Relaxed structures from a DFT study of these cases:
- bis(ethylcyclopentadienyl)ruthenium adsorbed on a full inhibitor layer of bis(dimethylamino)dimethylsilane (bound by SiMe2(NMe2)2 + H* → SiC4H12N* + C2H7N; 2.0 per nm²) on amorphous TiO2 with 4.1 OH per nm²
- the reaction O-[C4H12NSi]* + Ru(EtCp)2 → O-Ru(EtCp)* + [C4H12NSi]EtCp* (Ru(EtCp)2 = bis(ethylcyclopentadienyl)ruthenium) at a full inhibitor layer of bis(dimethylamino)dimethylsilane (bound by SiMe2(NMe2)2 + H* → SiC4H12N* + C2H7N; 2.0 per nm²) on amorphous TiO2 with 4.1 OH per nm²
- the reaction O-H* + Ru(EtCp)2 → O-Ru(EtCp)* + EtCpH (Ru(EtCp)2 = bis(ethylcyclopentadienyl)ruthenium) at a full inhibitor layer of bis(dimethylamino)dimethylsilane (bound by SiMe2(NMe2)2 + H* → SiC4H12N* + C2H7N; 2.0 per nm²) on amorphous TiO2 with 4.1 OH per nm²
- bis(ethylcyclopentadienyl)ruthenium adsorbed on a full inhibitor layer of bis(dimethylamino)dimethylsilane (bound by SiMe2(NMe2)2 + H* → SiC4H12N* + C2H7N; 2.0 per nm²), less one molecule per cell, on amorphous TiO2 with 4.1 OH per nm²
- the reaction O-H* + Ru(EtCp)2 → O-Ru(EtCp)* + EtCpH (Ru(EtCp)2 = bis(ethylcyclopentadienyl)ruthenium) at a full inhibitor layer of bis(dimethylamino)dimethylsilane (bound by SiMe2(NMe2)2 + H* → SiC4H12N* + C2H7N; 2.0 per nm²), less one molecule per cell, on amorphous TiO2 with 4.1 OH per nm²
- the reaction O-[C4H12NSi]* + Ru(EtCp)2 → O-Ru(EtCp)* + [C4H12NSi]EtCp* (Ru(EtCp)2 = bis(ethylcyclopentadienyl)ruthenium) at a full inhibitor layer of bis(dimethylamino)dimethylsilane (bound by SiMe2(NMe2)2 + H* → SiC4H12N* + C2H7N; 2.0 per nm²), less one molecule per cell, on amorphous TiO2 with 4.1 OH per nm²

They can include metastable forms and reference structures, such as a clean host or a free molecule. Learned potentials proposed many of the starting structures, and made any amorphous part.

A slab (C26H57N3O75RuSi3Ti36), relaxed in r2SCAN+rVV10 with the first 47 atoms held:
201
Lattice="13 0 0 -6.5 11.2583 0 0 0 32.5" pbc="T T F"
O 7.145 3.862 6
O -3.152 5.491 6.403
O 4.19 3.112 6.476
O 3.922 0.177 6.751
Ti 8.773 4.061 6.781
O -2.293 8.465 6.923
O 9.6 2.466 7.042
Ti 5.65 3.967 7.07
Ti -2.344 6.75 7.476
Ti 3.905 1.723 7.724
O 5.365 5.664 7.66
Ti -2.189 10.043 7.885
O -0.652 6.258 7.987
Ti 9.406 1.253 8.396
O 8.118 4.448 8.43
O 4.618 8.38 8.356
O 4.009 11.092 8.418
O 5.609 2.754 8.466
O 7.615 0.843 8.588
O 2.293 1.978 8.579
O -0.467 9.516 8.633
O -3.709 9.711 8.83
Ti 5.281 6.845 9.042
O 4.681 0.531 9.054
O -3.212 6.684 9.059
O 7.301 7.459 9.077
O 1.489 4.777 9.332
O 6.505 10.214 9.358
Ti 4.756 9.804 9.48
Ti 6.247 1.338 9.596
Ti 8.244 5.801 9.605
Ti 0.101 5.889 9.558
Ti -5.105 9.102 9.731
O 9.809 2.031 9.945
O 3.756 6.204 9.909
Ti 1.299 1.832 10.098
Ti 0.307 9.35 10.187
O 2.165 9.78 10.227
O -0.526 1.768 10.281
O 6.402 5.481 10.282
O 0.693 7.411 10.531
Ti 2.87 4.807 10.566
O -1.097 5.112 10.661
O 4.293 3.589 10.766
O 5.373 8.192 10.752
O -0.17 11.157 10.923
O 1.778 0.325 10.963
O 6.782 2.596 11.056
Ti 10.985 1.405 11.189
O 8.918 5.039 11.152
O 1.806 3.087 11.326
O 4.404 10.717 11.251
O -4.46 8.717 11.429
O -1.335 8.946 11.375
Ti 5.801 4.271 11.451
Ti -2.438 4.94 11.841
Ti 2.682 10.11 11.949
O 8.801 0.699 12.142
O 1.964 5.495 12.117
O 10.703 3.043 12.161
Ti 1.496 7.303 12.312
Ti -2.889 8.545 12.265
O 4.681 5.611 12.391
Ti 5.068 7.522 12.363
O 3.147 8.118 12.383
O 0.977 9.328 12.44
O -2.44 6.749 12.514
Ti 7.445 1.792 12.616
Ti 2.19 0.072 12.719
Ti -0.72 10.313 12.786
O -2.71 10.484 12.776
O 6.806 6.965 12.986
O 11.957 1.164 13.079
Ti 1.924 3.413 13.186
O 6.333 3.922 13.318
O 6.243 0.769 13.456
O 2.298 1.657 13.511
O 5.496 8.967 13.507
O -5.564 10.357 13.615
O -2.078 4.775 13.807
H 0.085 6.034 13.841
O 0.421 6.944 13.801
Ti -1.424 2.977 13.855
O 0.322 3.557 13.972
O -3.746 8.191 14.011
Ti 7.339 8.344 13.974
O 3.566 10.518 13.987
Ti 5.492 10.825 13.979
O 8.383 2.593 14.057
Ti 4.799 4.971 14.218
O 3.269 4.043 14.255
O -0.899 9.407 14.295
Ti -2.895 6.457 14.416
H 7.135 0.3 14.846
O 4.381 6.675 14.776
Ti 7.499 4.145 15.004
O 8.575 5.577 14.981
H -3.28 10.942 15.207
O 10.793 2.389 15.35
O 1.577 8.771 15.388
O 7.888 0.276 15.474
O -1.754 7.025 15.602
Ti 2.776 10.017 15.575
Ti 9.054 1.836 15.69
O 5.914 4.644 15.691
H 1.924 5.932 15.676
O 6.854 8.027 15.687
Ti -0.249 8.273 15.727
O 5.889 11.206 15.696
H 0.432 4.986 15.822
H 3.361 1.901 15.939
H 1.714 2.488 15.91
H -4.216 9.782 16.145
Ti 5.138 7.585 16.176
C -3.669 10.725 16.208
C 1.194 5.526 16.379
O 4.14 9.058 16.379
C 2.422 1.897 16.495
O 8.176 3.132 16.482
N 1.96 0.527 16.699
H 5.507 0.732 16.679
H -1.684 4.432 16.657
O 9.771 0.335 16.83
H 10.735 0.329 16.898
H -2.806 10.555 16.856
H 1.717 4.82 17.035
Si 0.322 0.221 17.056
N 0.587 6.635 17.143
O -0.546 9.116 17.181
H -0.273 2.63 17.272
H -2.892 5.528 17.302
H 2.441 7.631 17.259
H 2.587 2.432 17.44
C -1.997 4.961 17.556
C 5.66 0.718 17.746
O 5.087 6.756 17.773
H -3.119 8.209 17.813
H 7.823 0.138 17.926
C -0.335 1.744 17.905
C 1.661 7.28 17.93
H 7.203 9.153 17.894
H 11.623 1.649 18.22
H 4.525 3.906 18.169
H 8.054 5.023 18.217
C 6.642 10.032 18.215
H -2.275 4.201 18.292
Si -0.674 6.048 18.291
H 5.593 9.739 18.31
C 6.896 0.392 18.411
H 1.259 8.136 18.473
H 3.643 1.157 18.578
H 2.112 6.568 18.627
C 4.688 0.947 18.741
H 6.844 3.843 18.718
C -2.586 8.345 18.746
H 0.26 1.922 18.805
Ru -1.07 10.117 18.943
H 0.752 4.154 18.994
H 3.141 4.576 19.032
C 4.22 4.414 19.088
C 7.5 4.635 19.083
Si 5.142 6.023 19.244
H 6.998 10.327 19.206
H 8.126 7.229 19.326
C -1.574 7.364 19.306
C 0.226 4.948 19.529
H 9.473 0.016 19.573
C -2.93 9.282 19.724
H -3.79 9.935 19.715
C 6.702 0.445 19.813
H 8.231 4.182 19.767
N 6.746 5.675 19.764
H 4.418 3.75 19.933
H -2.17 6.631 19.904
C 5.315 0.76 20.013
H 2.19 9.773 20.056
H -0.512 4.453 20.166
H 0.947 5.445 20.177
C 7.613 6.759 20.179
H 3.31 7.279 20.343
C -0.887 8.32 20.277
H 4.8 8.206 20.374
C 2.472 10.769 20.402
C 4.39 7.198 20.487
H 1.057 7.501 20.666
H 7.051 7.534 20.706
C -1.879 9.257 20.702
C 7.748 0.291 20.866
H 8.39 6.387 20.862
H 4.833 0.876 20.973
H 8.052 1.296 21.184
C 0.227 7.953 21.211
H 3.191 10.657 21.214
H 4.57 6.867 21.512
H -1.856 9.822 21.623
H 0.625 8.867 21.66
H 0.804 11.082 21.751
H -0.652 6.089 21.926
C -0.235 7.013 22.329
H -1.01 7.49 22.934
H 0.595 6.747 22.987

A slab (C22H46N2O75RuSi2Ti36), relaxed in r2SCAN+rVV10 with the first 47 atoms held:
184
Lattice="13 0 0 -6.5 11.2583 0 0 0 30" pbc="T T F"
O 7.145 3.862 6
O -3.152 5.491 6.403
O 4.19 3.112 6.476
O 3.922 0.177 6.751
Ti 8.773 4.061 6.781
O -2.293 8.465 6.923
O 9.6 2.466 7.042
Ti 5.65 3.967 7.07
Ti -2.344 6.75 7.475
Ti 3.905 1.723 7.724
O 5.365 5.664 7.66
Ti -2.189 10.043 7.885
O -0.652 6.258 7.987
Ti 9.406 1.253 8.396
O 8.118 4.448 8.43
O 4.618 8.38 8.356
O 4.009 11.092 8.418
O 5.609 2.754 8.466
O 7.615 0.843 8.588
O 2.293 1.978 8.579
O -0.467 9.516 8.633
O -3.709 9.711 8.83
Ti 5.281 6.845 9.042
O 4.681 0.531 9.054
O -3.212 6.684 9.059
O 7.301 7.459 9.077
O 1.489 4.777 9.332
O 6.505 10.214 9.357
Ti 4.756 9.804 9.48
Ti 6.247 1.338 9.596
Ti 8.244 5.801 9.605
Ti 0.101 5.889 9.558
Ti -5.105 9.102 9.731
O 9.809 2.031 9.945
O 3.756 6.204 9.909
Ti 1.299 1.832 10.098
Ti 0.307 9.35 10.187
O 2.165 9.78 10.227
O -0.526 1.768 10.281
O 6.402 5.481 10.282
O 0.693 7.411 10.531
Ti 2.87 4.807 10.566
O -1.097 5.112 10.661
O 4.293 3.589 10.766
O 5.373 8.192 10.752
O -0.17 11.157 10.923
O 1.778 0.325 10.963
O 6.779 2.582 11.06
Ti 10.989 1.418 11.196
O 8.898 5.03 11.152
O 1.805 3.086 11.333
O -1.366 8.974 11.316
O 4.396 10.721 11.266
Ti 5.802 4.266 11.447
O -4.413 8.731 11.417
Ti -2.456 4.942 11.829
Ti 2.677 10.124 11.95
O 8.772 0.703 12.14
O 10.701 3.05 12.146
O 1.956 5.51 12.108
Ti 1.502 7.302 12.312
Ti -2.869 8.568 12.303
O 4.686 5.603 12.379
Ti 5.078 7.517 12.371
O 3.127 8.119 12.369
O 0.948 9.333 12.427
O -2.461 6.761 12.507
Ti 7.438 1.812 12.644
Ti 2.165 0.099 12.726
Ti -0.741 10.368 12.679
O -2.704 10.562 12.754
O 6.813 7.001 12.975
O 11.931 1.197 13.099
Ti 1.858 3.43 13.199
O 6.319 3.892 13.312
O 6.235 0.745 13.457
O 5.455 8.97 13.52
O 2.142 1.671 13.568
O -5.588 10.348 13.566
O -2.22 4.752 13.784
Ti -1.461 3.002 13.878
H 0.211 5.934 13.942
O 0.475 6.867 13.869
O 0.253 3.697 13.958
O -3.783 8.206 14.027
Ti 7.313 8.372 14.006
O 3.524 10.539 14.011
Ti 5.466 10.831 13.971
O 8.38 2.585 14.075
O -1.043 9.222 14.101
O 3.219 4.039 14.246
Ti 4.761 4.956 14.208
Ti -2.984 6.436 14.391
O 4.367 6.671 14.712
H 7.069 0.323 14.962
Ti 7.457 4.129 15.019
O 8.49 5.586 15.007
O 1.488 8.816 15.31
O 10.776 2.431 15.39
Ti -0.3 8.19 15.421
H -2.825 10.593 15.431
O -1.767 6.931 15.52
O 7.843 0.302 15.556
Ti 2.721 10.042 15.589
H 2.968 0.939 15.711
Ti 9.043 1.84 15.731
O 5.86 4.63 15.679
O 6.784 8.021 15.695
O 5.936 11.16 15.658
H 1.222 2.39 16.122
H 2.086 5.763 16.175
Ti 5.067 7.593 16.151
C -3.284 11.248 16.182
O 4.035 9.045 16.402
O 8.134 3.135 16.488
H -0.153 4.81 16.455
O 9.782 0.345 16.826
H -3.638 8.675 16.772
N -4.462 10.619 16.761
Si 0.53 0.138 16.927
H 10.742 0.314 16.938
H 3.977 0.172 16.953
C 0.759 1.978 17.022
H 2.495 7.265 17.016
O -0.64 9.034 17.013
H -0.211 2.466 17.14
C 1.907 6.356 17.078
N 0.48 6.683 17.184
C -0.28 5.435 17.343
H -1.34 5.634 17.473
H 7.784 6.523 17.491
C -4.123 9.387 17.45
O 5.073 6.746 17.731
H 1.39 2.244 17.874
H 9.443 4.465 17.862
H 2.249 5.776 17.943
H -5.01 8.91 17.857
H 4.813 4.073 18.025
H 5.684 6.06 18.07
H 0.091 4.869 18.208
Si -0.018 8.07 18.195
H 6.665 2.147 18.26
H -3.419 9.584 18.271
H 5.811 9.717 18.335
C 8.134 6.166 18.449
H 2.256 9.123 18.35
C 6.164 10.744 18.446
C 9.048 5.091 18.644
H 11.795 0.097 18.71
H 11.037 3.035 18.879
C 5.303 3.782 18.943
H -2.237 7.252 18.939
C 1.446 8.85 19.029
C 6.275 2.746 19.068
H -6.151 10.78 19.297
C -1.324 7.604 19.421
H 1.126 9.759 19.547
H 9.614 2.246 19.562
Ru 7.18 4.636 19.702
H 3.887 6.018 19.691
C 7.83 6.721 19.733
C 10.544 2.761 19.815
H 1.87 8.172 19.776
H 7.176 7.56 19.921
C 9.315 4.961 20.042
H -1.585 8.478 20.024
H -0.978 6.824 20.103
C 5.065 4.349 20.241
H 11.197 2.062 20.339
C 6.649 2.661 20.442
C 4.048 5.395 20.575
C 10.267 3.993 20.672
C 8.557 5.977 20.713
H 3.093 4.894 20.784
H 7.368 1.975 20.865
H -1.785 4.511 20.871
C 5.907 3.647 21.163
H 9.878 3.692 21.648
H 5.379 6.774 21.57
H 8.545 6.15 21.779
C 4.426 6.275 21.759
H 3.667 7.038 21.936
H 5.972 3.831 22.224
H 4.529 5.694 22.678

A slab (C22H46N2O75RuSi2Ti36), relaxed in r2SCAN+rVV10 with the first 47 atoms held:
184
Lattice="13 0 0 -6.5 11.2583 0 0 0 30" pbc="T T F"
O 7.145 3.862 6
O -3.152 5.491 6.403
O 4.19 3.112 6.476
O 3.922 0.177 6.751
Ti 8.773 4.061 6.781
O -2.293 8.465 6.923
O 9.6 2.466 7.042
Ti 5.65 3.967 7.07
Ti -2.344 6.75 7.475
Ti 3.905 1.723 7.724
O 5.365 5.664 7.66
Ti -2.189 10.043 7.885
O -0.652 6.258 7.987
Ti 9.406 1.253 8.396
O 8.118 4.448 8.43
O 4.618 8.38 8.356
O 4.009 11.092 8.418
O 5.609 2.754 8.466
O 7.615 0.843 8.588
O 2.293 1.978 8.579
O -0.467 9.516 8.633
O -3.709 9.711 8.83
Ti 5.281 6.845 9.042
O 4.681 0.531 9.054
O -3.212 6.684 9.059
O 7.301 7.459 9.077
O 1.489 4.777 9.332
O 6.505 10.214 9.357
Ti 4.756 9.804 9.48
Ti 6.247 1.338 9.596
Ti 8.244 5.801 9.605
Ti 0.101 5.889 9.558
Ti -5.105 9.102 9.731
O 9.809 2.031 9.945
O 3.756 6.204 9.909
Ti 1.299 1.832 10.098
Ti 0.307 9.35 10.187
O 2.165 9.78 10.227
O -0.526 1.768 10.281
O 6.402 5.481 10.282
O 0.693 7.411 10.531
Ti 2.87 4.807 10.566
O -1.097 5.112 10.661
O 4.293 3.589 10.766
O 5.373 8.192 10.752
O -0.17 11.157 10.923
O 1.778 0.325 10.963
O 6.783 2.58 11.068
Ti 10.988 1.42 11.197
O 8.898 5.033 11.154
O 1.807 3.087 11.333
O -1.354 8.972 11.33
O 4.392 10.726 11.263
Ti 5.806 4.26 11.443
O -4.431 8.733 11.42
Ti -2.452 4.941 11.828
Ti 2.677 10.127 11.95
O 1.955 5.511 12.111
O 8.777 0.711 12.155
O 10.694 3.047 12.153
Ti 1.507 7.306 12.309
Ti -2.879 8.571 12.286
O 4.677 5.599 12.358
Ti 5.076 7.517 12.368
O 3.128 8.127 12.356
O 0.953 9.333 12.433
O -2.45 6.768 12.488
Ti 2.175 0.096 12.727
Ti 7.444 1.82 12.659
Ti -0.731 10.362 12.699
O -2.698 10.548 12.755
O 6.804 6.988 12.976
O 11.937 1.194 13.107
Ti 1.879 3.426 13.2
O 6.309 3.9 13.32
O 6.245 0.751 13.463
O 5.474 8.986 13.482
O 2.192 1.671 13.56
O -5.569 10.358 13.594
O -2.176 4.767 13.776
Ti -1.453 3 13.877
O 0.493 6.896 13.884
O 0.275 3.658 13.961
H 0.224 5.966 13.966
O -3.772 8.213 14.011
Ti 7.314 8.364 14.002
O 3.533 10.529 14.012
Ti 5.475 10.824 13.972
O 8.368 2.61 14.103
Ti 4.76 4.981 14.182
O -1.008 9.267 14.157
O 3.23 4.051 14.26
Ti -2.949 6.452 14.373
O 4.34 6.717 14.64
H 7.082 0.349 14.999
Ti 7.468 4.185 15.019
O 8.521 5.614 14.972
O 1.487 8.873 15.345
O 10.772 2.453 15.387
H -2.967 10.541 15.384
O -1.752 6.945 15.52
Ti -0.265 8.199 15.458
O 7.857 0.343 15.591
Ti 2.751 10.074 15.609
H 2.75 0.842 15.706
O 5.886 4.77 15.654
O 6.756 8.01 15.671
O 5.907 11.089 15.683
Ti 9.034 1.895 15.765
Ti 5.034 7.556 16.124
H 0.415 4.702 16.15
C -3.415 11.17 16.164
H 2.36 6.08 16.269
O 4.034 9.025 16.403
H 0.973 2.27 16.456
O 8.137 3.217 16.515
H -3.686 8.549 16.599
O 9.835 0.39 16.805
H 10.803 0.39 16.823
N -4.519 10.476 16.809
H 3.875 0.15 16.889
H -1.098 5.189 16.928
C -0.015 5.207 17.018
Si -6.06 11.169 17.024
N 0.489 6.584 17.087
O -0.646 8.916 17.115
H 5.801 2.514 17.191
H 3.113 2.636 17.171
C 1.955 6.538 17.177
C 0.547 1.744 17.315
H 2.368 7.537 17.271
C -4.086 9.21 17.375
H -0.455 2.155 17.467
H 5.265 5.715 17.745
O 4.991 6.642 17.678
C 5.182 3.017 17.916
C 3.758 3.075 17.914
H 0.282 4.638 17.908
H -4.904 8.692 17.871
H 2.289 5.945 18.033
H -3.28 9.376 18.098
H 1.156 1.966 18.194
H -2.581 6.71 18.152
Si -0.321 7.719 18.203
H 5.983 9.257 18.35
C 6.085 10.338 18.454
H 5.081 10.736 18.615
H 1.027 11.115 18.741
H -1.268 10.668 18.814
H 7.643 1.6 18.934
C -1.857 6.974 18.924
C 5.65 3.743 19.056
C 3.345 3.817 19.064
H 1.713 8.799 19.167
H 6.684 3.895 19.331
H 2.324 4.019 19.349
C 7.863 0.646 19.417
H 6.665 10.528 19.363
H 8.945 0.552 19.52
H -1.625 6.076 19.502
C 0.832 8.277 19.545
H -3.855 11.043 19.453
H -2.327 7.691 19.601
Ru 4.447 2.057 19.714
C -1.632 11.181 19.694
C 4.513 4.24 19.779
C 3.492 0.124 20.03
H 1.178 7.418 20.127
H 0.304 8.948 20.226
H 4.6 6.175 20.616
C 5.676 0.553 20.697
C 7.171 0.557 20.772
C 4.558 5.138 20.973
C 3.439 0.871 21.246
H 1.001 10.904 21.288
H 7.486 1.391 21.406
H 2.432 5.201 21.419
H 5.494 4.96 21.511
C 4.782 1.132 21.657
H 2.543 1.181 21.762
C 3.376 4.971 21.919
H 3.317 3.942 22.279
H 5.084 1.676 22.54
H 3.464 5.637 22.777

A slab (C22H46N2O75RuSi2Ti36), relaxed in r2SCAN+rVV10 with the first 47 atoms held:
184
Lattice="13 0 0 -6.5 11.2583 0 0 0 30" pbc="T T F"
O 7.145 3.862 6
O -3.152 5.491 6.403
O 4.19 3.112 6.476
O 3.922 0.177 6.751
Ti 8.773 4.061 6.781
O -2.293 8.465 6.923
O 9.6 2.466 7.042
Ti 5.65 3.967 7.07
Ti -2.344 6.75 7.475
Ti 3.905 1.723 7.724
O 5.365 5.664 7.66
Ti -2.189 10.043 7.885
O -0.652 6.258 7.987
Ti 9.406 1.253 8.396
O 8.118 4.448 8.43
O 4.618 8.38 8.356
O 4.009 11.092 8.418
O 5.609 2.754 8.466
O 7.615 0.843 8.588
O 2.293 1.978 8.579
O -0.467 9.516 8.633
O -3.709 9.711 8.83
Ti 5.281 6.845 9.042
O 4.681 0.531 9.054
O -3.212 6.684 9.059
O 7.301 7.459 9.077
O 1.489 4.777 9.332
O 6.505 10.214 9.357
Ti 4.756 9.804 9.48
Ti 6.247 1.338 9.596
Ti 8.244 5.801 9.605
Ti 0.101 5.889 9.558
Ti -5.105 9.102 9.731
O 9.809 2.031 9.945
O 3.756 6.204 9.909
Ti 1.299 1.832 10.098
Ti 0.307 9.35 10.187
O 2.165 9.78 10.227
O -0.526 1.768 10.281
O 6.402 5.481 10.282
O 0.693 7.411 10.531
Ti 2.87 4.807 10.566
O -1.097 5.112 10.661
O 4.293 3.589 10.766
O 5.373 8.192 10.752
O -0.17 11.157 10.923
O 1.778 0.325 10.963
O 6.78 2.582 11.062
Ti 10.989 1.418 11.196
O 8.897 5.03 11.152
O 1.805 3.087 11.333
O -1.367 8.974 11.312
O 4.395 10.721 11.266
Ti 5.801 4.267 11.447
O -4.412 8.732 11.418
Ti -2.457 4.943 11.829
Ti 2.679 10.12 11.949
O 8.774 0.702 12.14
O 10.701 3.049 12.145
O 1.955 5.51 12.108
Ti 1.501 7.303 12.312
Ti -2.868 8.569 12.303
O 4.683 5.604 12.374
Ti 5.079 7.518 12.372
O 3.126 8.121 12.368
O 0.947 9.333 12.426
O -2.462 6.762 12.506
Ti 7.442 1.808 12.642
Ti 2.166 0.101 12.727
Ti -0.741 10.369 12.678
O -2.703 10.566 12.751
O 6.812 7.003 12.975
O 11.931 1.197 13.1
Ti 1.858 3.434 13.198
O 6.315 3.899 13.315
O 6.238 0.742 13.458
O 5.456 8.975 13.518
O 2.144 1.674 13.566
O -5.586 10.351 13.571
O -2.223 4.752 13.783
Ti -1.462 3.003 13.877
H 0.214 5.934 13.944
O 0.475 6.867 13.869
O 0.252 3.698 13.957
O -3.784 8.207 14.027
Ti 7.313 8.375 14.007
O 3.523 10.541 14.013
Ti 5.466 10.833 13.974
O 8.376 2.587 14.074
O -1.051 9.214 14.094
O 3.218 4.043 14.247
Ti 4.759 4.959 14.204
Ti -2.986 6.436 14.39
O 4.368 6.68 14.699
H 7.067 0.328 14.964
Ti 7.453 4.134 15.018
O 8.487 5.589 15.006
O 1.481 8.825 15.309
O 10.775 2.433 15.389
Ti -0.305 8.19 15.419
H -2.86 10.562 15.415
O -1.77 6.928 15.52
O 7.841 0.307 15.559
Ti 2.718 10.047 15.591
H 2.959 0.917 15.708
Ti 9.041 1.845 15.731
O 5.856 4.638 15.679
O 6.782 8.023 15.695
O 5.933 11.16 15.663
H 1.224 2.382 16.125
Ti 5.062 7.594 16.144
H 2.082 5.752 16.173
C -3.296 11.222 16.174
O 4.029 9.045 16.401
O 8.133 3.142 16.487
H -0.145 4.806 16.45
O 9.78 0.35 16.825
H -3.676 8.653 16.784
N -4.47 10.609 16.776
Si 0.525 0.135 16.935
H 3.981 0.137 16.931
H 10.741 0.319 16.935
C 0.761 1.974 17.025
H 2.488 7.276 16.975
O -0.649 9.029 17.012
H -0.206 2.467 17.145
C 1.908 6.363 17.065
N 0.48 6.683 17.177
C -0.272 5.43 17.339
H -1.333 5.623 17.471
H 7.742 6.519 17.525
C -4.133 9.378 17.467
O 5.06 6.732 17.717
H 1.394 2.237 17.877
H 4.863 3.994 17.944
H 9.42 4.474 17.891
H 2.265 5.807 17.939
H -5.016 8.917 17.901
H 5.664 6.04 18.053
H 0.104 4.867 18.203
Si -0.022 8.065 18.191
H 6.728 2.095 18.286
H -3.406 9.572 18.268
H 5.799 9.722 18.347
H 2.265 9.086 18.351
C 8.087 6.157 18.483
C 6.152 10.75 18.453
H 11.783 0.104 18.71
C 9.011 5.089 18.676
H 11.012 3.04 18.911
C 5.314 3.721 18.888
H -2.241 7.243 18.938
C 1.436 8.857 19.024
C 6.297 2.7 19.068
H -6.166 10.79 19.307
C -1.323 7.587 19.419
H 1.119 9.792 19.493
H 9.599 2.236 19.596
H 2.316 4.103 19.69
Ru 7.143 4.607 19.71
H 3.918 6.056 19.672
C 10.523 2.762 19.848
C 7.763 6.696 19.77
H 1.833 8.207 19.81
H 7.089 7.518 19.963
H -1.578 8.451 20.038
C 9.269 4.95 20.076
H -0.974 6.794 20.086
C 5.016 4.301 20.168
H 11.185 2.071 20.372
C 6.615 2.639 20.459
C 3.95 5.307 20.466
C 2.577 4.64 20.605
C 10.233 3.991 20.704
C 8.492 5.951 20.75
H 1.797 5.381 20.798
H 7.329 1.971 20.92
H -1.825 4.52 20.9
C 5.828 3.623 21.134
H 2.57 3.918 21.424
H 4.201 5.834 21.391
H 9.849 3.687 21.682
H 8.464 6.109 21.818
H 5.837 3.83 22.194

A slab (C8H28N2O75Si2Ti36), relaxed in r2SCAN+rVV10 with the first 47 atoms held:
151
Lattice="13 0 0 -6.5 11.2583 0 0 0 27.5" pbc="T T F"
O 7.145 3.862 6
O -3.152 5.491 6.403
O 4.19 3.112 6.476
O 3.922 0.177 6.751
Ti 8.773 4.061 6.781
O -2.293 8.465 6.923
O 9.6 2.466 7.042
Ti 5.65 3.967 7.069
Ti -2.344 6.75 7.476
Ti 3.905 1.723 7.724
O 5.365 5.664 7.66
Ti -2.189 10.043 7.885
O -0.652 6.258 7.987
Ti 9.406 1.253 8.396
O 8.118 4.448 8.43
O 4.618 8.38 8.356
O 4.009 11.092 8.418
O 5.609 2.754 8.466
O 7.615 0.843 8.588
O 2.293 1.978 8.579
O -0.467 9.516 8.633
O -3.709 9.711 8.83
Ti 5.281 6.845 9.042
O 4.681 0.531 9.054
O -3.212 6.684 9.059
O 7.301 7.459 9.077
O 1.489 4.777 9.332
O 6.505 10.214 9.357
Ti 4.756 9.804 9.48
Ti 6.247 1.338 9.596
Ti 8.244 5.801 9.605
Ti 0.101 5.889 9.558
Ti -5.105 9.102 9.731
O 9.809 2.031 9.945
O 3.756 6.204 9.909
Ti 1.299 1.832 10.098
Ti 0.307 9.35 10.187
O 2.165 9.78 10.227
O -0.526 1.768 10.281
O 6.402 5.481 10.282
O 0.693 7.411 10.531
Ti 2.87 4.807 10.566
O -1.097 5.112 10.661
O 4.293 3.589 10.766
O 5.373 8.192 10.752
O -0.17 11.157 10.923
O 1.778 0.325 10.963
O 6.781 2.578 11.072
Ti 10.989 1.42 11.197
O 8.896 5.029 11.153
O 1.805 3.088 11.331
O -1.363 8.973 11.316
O 4.391 10.725 11.267
Ti 5.805 4.262 11.444
O -4.414 8.734 11.417
Ti -2.458 4.942 11.828
Ti 2.674 10.127 11.951
O 10.692 3.049 12.149
O 1.955 5.509 12.109
O 8.772 0.71 12.157
Ti 1.505 7.305 12.309
Ti -2.869 8.572 12.299
O 4.687 5.597 12.369
Ti 5.081 7.515 12.37
O 3.127 8.123 12.363
O 0.948 9.333 12.427
O -2.46 6.764 12.5
Ti 2.169 0.105 12.726
Ti 7.443 1.822 12.666
Ti -0.738 10.371 12.68
O -2.7 10.566 12.75
O 6.813 7.007 12.967
O 11.928 1.2 13.101
Ti 1.857 3.438 13.195
O 6.316 3.896 13.324
O 6.243 0.746 13.464
O 5.458 8.981 13.502
O 2.155 1.68 13.564
O -5.584 10.36 13.573
O -2.225 4.753 13.783
Ti -1.467 3.003 13.879
H 0.22 5.943 13.949
O 0.487 6.875 13.876
O 0.249 3.693 13.95
O -3.78 8.213 14.022
Ti 7.313 8.38 14.001
O 3.524 10.53 14.023
Ti 5.463 10.831 13.969
O 8.365 2.593 14.121
O -1.042 9.223 14.1
O 3.219 4.053 14.243
Ti 4.764 4.955 14.194
Ti -2.987 6.441 14.381
O 4.374 6.693 14.664
H 7.083 0.345 14.985
Ti 7.461 4.144 15.045
O 8.478 5.603 14.987
O 1.475 8.85 15.327
O 10.774 2.431 15.393
Ti -0.299 8.189 15.42
H -2.893 10.409 15.404
O -1.769 6.929 15.51
O 7.854 0.327 15.582
Ti 2.724 10.061 15.609
H 2.94 0.778 15.66
O 5.848 4.644 15.69
O 6.766 8.03 15.675
O 5.92 11.133 15.665
Ti 9.043 1.872 15.783
H 1.268 2.294 16.089
Ti 5.043 7.592 16.117
C -3.321 11.092 16.147
H 2.179 5.843 16.185
H 0.014 4.771 16.32
O 4.016 9.033 16.436
O 8.159 3.195 16.534
O 9.794 0.358 16.845
H -3.694 8.559 16.809
N -4.499 10.505 16.766
H 3.962 0.02 16.895
Si 0.522 0.078 16.933
H 10.755 0.324 16.946
C 0.805 1.911 17
O -0.677 8.988 17.028
H -0.151 2.425 17.119
C 1.932 6.407 17.089
N 0.486 6.651 17.139
H 2.473 7.347 17.068
C -0.202 5.355 17.218
H -1.278 5.481 17.291
H 5.434 5.7 17.482
C -4.171 9.282 17.479
O 5.048 6.579 17.616
H 1.45 2.177 17.841
H -5.06 8.815 17.897
H 2.273 5.831 17.957
H 0.156 4.783 18.082
Si -0.106 7.97 18.189
H -3.461 9.492 18.291
H 5.743 9.721 18.364
H 2.082 9.123 18.499
C 6.145 10.731 18.464
H 11.811 0.125 18.737
H -2.337 7.05 18.724
C 1.283 8.747 19.141
C -1.473 7.386 19.298
H -6.158 10.736 19.305
H 0.901 9.591 19.721
H 1.733 8.037 19.839
H -1.148 6.566 19.943
H -1.799 8.205 19.943
